Relaxed structures: Pm-3n Nb3Sn(111) on P-3m1 Ge2Sb2Te5(0001)

1 cell of Nb3Sn(111) on 3 of Ge2Sb2Te5(0001), with [1-10] along [1-100]; the film is strained by −1.8% and −1.8% in the plane and +1.9% along its normal. The learned potential PET-MAD placed the film on the substrate, for up to three pairs of terminations. DFT then relaxed up to 6 Å on each side of the interface, with the rest of the substrate held and the rest of the film rigid, and the same atoms of each slab alone.

The interface (12 Ge, 24 Nb, 12 Sb, 8 Sn and 30 Te atoms), relaxed in r2SCAN+rVV10:
86
Lattice="0 7.3495 0 -6.3649 -3.6748 0 0 0 60.48" pbc="T T F"
Te -4.24 -2.448 7.756
Te -6.362 1.227 7.756
Te -2.118 1.227 7.756
Sb -6.359 -3.671 9.462
Sb -4.238 0.004 9.462
Sb -2.116 3.679 9.462
Te -6.363 -1.223 11.477
Te -2.12 -1.223 11.477
Te -4.241 2.452 11.477
Ge -4.243 -2.45 13.137
Ge -2.122 1.225 13.137
Ge 0 4.9 13.137
Te -4.243 0 14.856
Te 0 0 14.856
Te -2.122 3.675 14.856
Ge -2.122 -1.225 16.575
Ge -4.243 2.45 16.575
Ge 0 2.45 16.575
Te -4.243 -2.45 18.234
Te -2.122 1.225 18.234
Te 0 4.9 18.234
Sb -4.243 0 20.263
Sb 0 0 20.263
Sb -2.122 3.675 20.263
Te -2.122 -1.225 21.966
Te -4.243 2.45 21.966
Te 0 2.45 21.966
Te -4.243 -2.45 25.076
Te -2.122 1.225 25.076
Te 0 4.9 25.076
Sb -4.243 0 26.779
Sb 0 0 26.779
Sb -2.122 3.675 26.779
Te -2.122 -1.225 28.808
Te -4.243 2.45 28.808
Te 0 2.45 28.808
Ge -4.243 -2.45 30.468
Ge -2.122 1.225 30.468
Ge 0 4.9 30.468
Te -4.243 0 32.186
Te 0 0 32.186
Te -2.122 3.675 32.186
Ge -2.122 -1.225 33.905
Ge -4.243 2.45 33.905
Ge 0 2.45 33.905
Te -4.252 -2.432 35.603
Te -6.336 1.226 35.596
Te -2.134 1.198 35.6
Sb -4.242 -0.001 37.224
Sb -2.12 3.67 37.404
Sb -6.359 3.663 38.753
Te -3.716 2.278 39.767
Te -0.127 2.962 39.773
Te -2.518 5.738 39.768
Nb -4.813 -2.671 41.039
Nb -1.653 0.815 41.042
Nb -6.254 1.814 41.034
Sn -4.242 -0.014 42.098
Nb -0.591 2.735 42.628
Nb -3.68 2.798 42.625
Nb -2.085 5.441 42.626
Sn -6.361 3.658 43.355
Nb -4.242 -1.913 44.191
Nb -5.882 0.931 44.193
Nb -2.599 0.926 44.194
Sn -2.12 3.655 44.972
Nb -6.361 -1.867 45.717
Nb -4.785 2.745 45.711
Nb -1.58 6.422 45.709
Sn -4.242 -0.018 46.496
Nb -2.121 1.842 47.273
Nb -3.69 4.564 47.273
Nb -0.549 4.563 47.272
Sn -6.363 3.655 48.054
Nb -5.806 -0.944 48.86
Nb -2.661 -0.912 48.861
Nb -4.258 1.797 48.858
Sn -2.118 3.657 49.49
Nb -1.551 0.969 50.408
Nb -4.735 4.505 50.41
Nb -0.076 5.498 50.41
Sn -4.242 -0.02 51.177
Nb -3.568 2.734 51.803
Nb -0.596 2.868 51.807
Nb -2.195 5.37 51.807
Sn 0 7.337 52.721

The strained slab of Pm-3n Nb3Sn(111) alone (24 Nb and 8 Sn atoms), relaxed in r2SCAN+rVV10:
32
Lattice="0 7.3495 0 -6.3649 -3.6748 0 0 0 25.6" pbc="T T F"
Nb -5.025 -2.741 7.068
Nb -1.483 0.647 7.068
Nb -6.188 2.022 7.071
Sn -4.232 -0.023 7.56
Nb -0.574 2.644 8.43
Nb -3.751 2.828 8.427
Nb -2.012 5.49 8.433
Sn -6.356 3.654 9.4
Nb -4.234 -1.849 9.922
Nb -5.819 0.891 9.916
Nb -2.654 0.89 9.919
Sn -2.113 3.652 10.761
Nb -6.346 -1.834 11.566
Nb -4.752 2.711 11.562
Nb -1.613 6.41 11.557
Sn -4.239 -0.022 12.298
Nb -2.118 1.838 13.076
Nb -3.687 4.56 13.075
Nb -0.547 4.559 13.074
Sn -6.361 3.651 13.856
Nb -5.804 -0.949 14.663
Nb -2.658 -0.916 14.663
Nb -4.255 1.793 14.66
Sn -2.115 3.653 15.292
Nb -1.548 0.965 16.21
Nb -4.732 4.5 16.212
Nb -0.073 5.494 16.212
Sn -4.239 -0.024 16.979
Nb -3.565 2.73 17.606
Nb -0.594 2.864 17.609
Nb -2.193 5.366 17.609
Sn -6.363 3.658 18.524

The interface (12 Ge, 24 Nb, 12 Sb, 8 Sn and 30 Te atoms), relaxed in r2SCAN+rVV10:
86
Lattice="0 7.3495 0 -6.3649 -3.6748 0 0 0 60.48" pbc="T T F"
Te -4.24 -2.448 7.767
Te -6.362 1.227 7.767
Te -2.118 1.227 7.767
Sb -6.359 -3.671 9.473
Sb -4.238 0.004 9.473
Sb -2.116 3.679 9.473
Te -6.363 -1.223 11.489
Te -2.12 -1.223 11.489
Te -4.241 2.452 11.489
Ge -4.243 -2.45 13.149
Ge -2.122 1.225 13.149
Ge 0 4.9 13.149
Te -4.243 0 14.867
Te 0 0 14.867
Te -2.122 3.675 14.867
Ge -2.122 -1.225 16.586
Ge -4.243 2.45 16.586
Ge 0 2.45 16.586
Te -4.243 -2.45 18.246
Te -2.122 1.225 18.246
Te 0 4.9 18.246
Sb -4.243 0 20.275
Sb 0 0 20.275
Sb -2.122 3.675 20.275
Te -2.122 -1.225 21.977
Te -4.243 2.45 21.977
Te 0 2.45 21.977
Te -4.243 -2.45 25.088
Te -2.122 1.225 25.088
Te 0 4.9 25.088
Sb -4.243 0 26.79
Sb 0 0 26.79
Sb -2.122 3.675 26.79
Te -2.122 -1.225 28.82
Te -4.243 2.45 28.82
Te 0 2.45 28.82
Ge -4.243 -2.45 30.479
Ge -2.122 1.225 30.479
Ge 0 4.9 30.479
Te -4.243 0 32.198
Te 0 0 32.198
Te -2.122 3.675 32.198
Ge -2.122 -1.225 33.916
Ge -4.243 2.45 33.916
Ge 0 2.45 33.916
Te -4.25 -2.449 35.515
Te -0.007 4.902 35.625
Te -2.126 1.227 35.656
Sb -4.228 0.006 37.596
Sb -0.018 0.013 37.602
Sb -2.131 3.661 37.593
Te -2.09 -1.177 39.371
Te -4.221 2.394 39.368
Te -0.064 2.459 39.368
Sn -4.264 -2.448 41.482
Nb -2.003 -0.445 42.131
Nb -3.667 1.942 42.129
Nb -0.767 2.187 42.123
Sn -0.026 4.904 42.841
Nb -5.915 -3.291 43.664
Nb -4.183 -0.587 43.66
Nb -2.705 3.902 43.667
Sn -2.146 1.232 44.529
Nb -4.806 2.149 45.164
Nb -0.021 3.076 45.166
Nb -1.614 5.822 45.162
Sn -4.268 -2.443 45.974
Nb -3.759 0.324 46.75
Nb -0.55 0.291 46.749
Nb -2.123 3.085 46.751
Sn -0.025 4.909 47.523
Nb -5.865 -1.518 48.26
Nb -2.67 -1.519 48.256
Nb -4.268 3.063 48.257
Sn -2.146 1.231 49.065
Nb -4.815 0.363 49.914
Nb -1.564 3.976 49.909
Nb -0.058 6.705 49.911
Sn -4.265 -2.443 50.411
Nb -2.234 -0.6 51.424
Nb -0.512 2.073 51.422
Nb -3.692 2.224 51.422
Sn -0.027 4.908 52.332
Nb -4.355 -0.795 52.746
Nb -5.652 4.014 52.747
Nb -2.802 4.154 52.749

The strained slab of Pm-3n Nb3Sn(111) alone (24 Nb and 8 Sn atoms), relaxed in r2SCAN+rVV10:
32
Lattice="0 7.3495 0 -6.3649 -3.6748 0 0 0 25.6" pbc="T T F"
Sn -4.277 -2.443 7.178
Nb -2.038 -0.479 8.016
Nb -3.68 1.977 8.003
Nb -0.744 2.171 7.999
Sn -0.032 4.9 8.63
Nb -5.933 -3.287 9.412
Nb -4.183 -0.578 9.408
Nb -2.712 3.89 9.411
Sn -2.154 1.233 10.338
Nb -4.808 2.163 10.931
Nb -0.018 3.06 10.938
Nb -1.638 5.82 10.928
Sn -4.274 -2.444 11.75
Nb -3.772 0.317 12.53
Nb -0.548 0.289 12.529
Nb -2.134 3.093 12.53
Sn -0.033 4.908 13.295
Nb -5.873 -1.519 14.033
Nb -2.677 -1.52 14.029
Nb -4.276 3.062 14.029
Sn -2.154 1.229 14.837
Nb -4.823 0.362 15.687
Nb -1.572 3.974 15.682
Nb -0.066 6.704 15.683
Sn -4.273 -2.445 16.183
Nb -2.242 -0.601 17.196
Nb -0.52 2.071 17.195
Nb -3.7 2.223 17.195
Sn -0.035 4.907 18.104
Nb -4.363 -0.797 18.518
Nb -5.66 4.013 18.52
Nb -2.81 4.153 18.521
